Relaxed structures: BaCaNI

Hydrostatic pressure was applied to BaCaNI. The atoms and the lattice relaxed at each pressure.

BaCaNI (Pmm2), unstable to distortion according to a learned potential, relaxed in PBE (CP2K):
{"group": "Pmm2", "cell": {"a": 4.092, "b": 4.36, "c": 7.881}, "sites": [["Ba", "1d", 0.5, 0.5, 0.1531], ["Ca", "1a", 0, 0, 0.4874], ["I", "1b", 0, 0.5, 0.7845], ["N", "1c", 0.5, 0, 0.3388]]}

BaCaNI (Pmm2), at 1 GPa, relaxed in PBEsol (VASP):
{"group": "Pmm2", "cell": {"a": 3.909, "b": 4.14, "c": 7.778}, "sites": [["Ba", "1d", 0.5, 0.5, 0.1514], ["Ca", "1a", 0, 0, 0.489], ["I", "1b", 0, 0.5, 0.7882], ["N", "1c", 0.5, 0, 0.3352]]}

BaCaNI (Pmm2), at 1 GPa, relaxed in PBE (CP2K):
{"group": "Pmm2", "cell": {"a": 4.039, "b": 4.292, "c": 7.844}, "sites": [["Ba", "1d", 0.5, 0.5, 0.1513], ["Ca", "1a", 0, 0, 0.4888], ["I", "1b", 0, 0.5, 0.7848], ["N", "1c", 0.5, 0, 0.3389]]}

BaCaNI (Pmm2), at 2 GPa, relaxed in PBEsol (VASP):
{"group": "Pmm2", "cell": {"a": 3.864, "b": 4.083, "c": 7.758}, "sites": [["Ba", "1d", 0.5, 0.5, 0.1499], ["Ca", "1a", 0, 0, 0.4902], ["I", "1b", 0, 0.5, 0.7885], ["N", "1c", 0.5, 0, 0.3352]]}

BaCaNI (Pmm2), at 2 GPa, relaxed in PBE (CP2K):
{"group": "Pmm2", "cell": {"a": 3.991, "b": 4.23, "c": 7.816}, "sites": [["Ba", "1d", 0.5, 0.5, 0.1497], ["Ca", "1a", 0, 0, 0.49], ["I", "1b", 0, 0.5, 0.7852], ["N", "1c", 0.5, 0, 0.3389]]}

BaCaNI (Pmm2), at 4 GPa, relaxed in PBEsol (VASP):
{"group": "Pmm2", "cell": {"a": 3.786, "b": 3.981, "c": 7.732}, "sites": [["Ba", "1d", 0.5, 0.5, 0.1474], ["Ca", "1a", 0, 0, 0.4921], ["I", "1b", 0, 0.5, 0.7891], ["N", "1c", 0.5, 0, 0.3352]]}

BaCaNI (Pmm2), at 4 GPa, relaxed in PBE (CP2K):
{"group": "Pmm2", "cell": {"a": 3.908, "b": 4.122, "c": 7.778}, "sites": [["Ba", "1d", 0.5, 0.5, 0.147], ["Ca", "1a", 0, 0, 0.492], ["I", "1b", 0, 0.5, 0.7858], ["N", "1c", 0.5, 0, 0.339]]}
